Relaxed crystal structures

GdRuSn (P4/nmm), relaxed in r2SCAN:
{"group": "P4/nmm", "origin": 2, "cell": {"a": 4.519, "c": 6.814}, "sites": [["Gd", "2c", 0.25, 0.25, 0.2868], ["Ru", "2a", 0.75, 0.25, 0], ["Sn", "2c", 0.25, 0.25, 0.7822]]}

GdRuSn (P-62m), relaxed in r2SCAN:
{"group": "P-62m", "cell": {"a": 7.447, "c": 3.988}, "sites": [["Gd", "3g", 0.5909, 0, 0.5], ["Sn", "3f", 0.2563, 0, 0], ["Ru", "2c", "1/3", "2/3", 0], ["Ru", "1b", 0, 0, 0.5]]}

Co2FeSn (Pmn21), relaxed in r2SCAN:
{"group": "Pmn2_1", "cell": {"a": 4.207, "b": 4.919, "c": 5.266}, "sites": [["Co", "2a", 0, 0.1504, 0], ["Co", "2a", 0, 0.7127, 0.2552], ["Fe", "2a", 0, 0.1236, 0.5075], ["Sn", "2a", 0, 0.6369, 0.7578]]}
